Relaxed surfaces of VGa (P4/mmm)

Miller indices refer to the conventional cell with roughly a = 2.7 Å, c = 4.0 Å. A slab's termination, or an adsorbate's site, needn't be the most stable one. Unless it was free, the lattice is the bulk crystal's, which may come from another functional.

A (101) slab (8 Ga and 8 V atoms), relaxed in RPBE:
16
Lattice="4.832 0 0 0 5.3776 0 0 0 21.2621" pbc="T T F"
Ga 2.323 1.344 7.003
Ga 2.323 4.033 7.003
V 4.706 0 7.403
V 4.706 2.689 7.403
V 3.354 0 9.512
Ga 0.951 1.344 9.481
V 3.354 2.689 9.512
Ga 0.951 4.033 9.481
V 1.822 0 11.75
V 1.822 2.689 11.75
Ga 4.224 1.344 11.781
Ga 4.224 4.033 11.781
V 0.47 0 13.859
V 0.47 2.689 13.859
Ga 2.853 1.344 14.259
Ga 2.853 4.033 14.259

A (101) slab with CO2H added as an adsorbate (1 C, 16 Ga, 1 H, 2 O and 16 V atoms, net moment 0.2 μB), relaxed in RPBE with the first 16 atoms held:
36
Lattice="4.832 5.3776 0 -4.832 5.3776 0 0 0 21.2621" pbc="T T F"
Ga -2.509 4.033 5.753
Ga 2.323 4.033 5.753
Ga -2.509 6.722 5.753
Ga 2.323 6.722 5.753
V -0.126 2.689 6.153
V -0.126 5.378 6.153
V 4.706 5.378 6.153
V -0.126 8.066 6.153
Ga 0.951 1.344 8.231
Ga 0.951 4.033 8.231
Ga 0.951 6.722 8.231
Ga 0.951 9.411 8.231
V -1.478 2.689 8.262
V -1.478 5.378 8.262
V 3.354 5.378 8.262
V -1.478 8.066 8.262
V -3.024 5.387 10.446
Ga -0.615 1.373 10.519
V 1.865 2.66 10.477
Ga -0.599 6.684 10.547
V 1.837 8.09 10.463
Ga -0.593 9.402 10.485
Ga -0.594 4.057 10.572
V 1.813 5.378 10.62
V -4.395 5.42 12.538
V 0.456 7.979 12.563
V 0.453 2.78 12.686
Ga -2.137 4.04 12.941
Ga 2.953 4.003 12.871
V 0.36 5.393 12.931
Ga -2.064 6.716 13.012
Ga 2.867 6.743 12.997
C 0.543 3.721 14.636
O 0.612 4.966 14.905
H 0.398 2.007 15.418
O 0.442 2.933 15.735

A (101) slab with CO2H added as an adsorbate (1 C, 16 Ga, 1 H, 2 O and 16 V atoms), relaxed in RPBE with the first 16 atoms held:
36
Lattice="4.832 5.3776 0 -4.832 5.3776 0 0 0 21.2621" pbc="T T F"
Ga -2.509 4.033 5.753
Ga 2.323 4.033 5.753
Ga -2.509 6.722 5.753
Ga 2.323 6.722 5.753
V -0.126 2.689 6.153
V -0.126 5.378 6.153
V 4.706 5.378 6.153
V -0.126 8.066 6.153
Ga 0.951 1.344 8.231
Ga 0.951 4.033 8.231
Ga 0.951 6.722 8.231
Ga 0.951 9.411 8.231
V -1.478 2.689 8.262
V -1.478 5.378 8.262
V 3.354 5.378 8.262
V -1.478 8.066 8.262
V -3.01 5.364 10.442
V 1.822 8.08 10.442
Ga -0.603 1.383 10.526
V 1.835 2.666 10.54
V 1.835 5.4 10.54
Ga -0.603 6.683 10.526
Ga -0.601 9.411 10.486
Ga -0.586 4.033 10.605
V -4.374 5.444 12.535
V 0.458 8.001 12.535
V 0.416 2.683 12.843
V 0.416 5.384 12.843
Ga -2.113 4.034 12.947
Ga 2.948 4.034 12.881
Ga -2.007 6.709 12.963
Ga 2.825 6.736 12.963
O 0.52 2.905 14.886
O 0.52 5.162 14.886
C 0.523 4.034 15.474
H 0.535 4.034 16.579
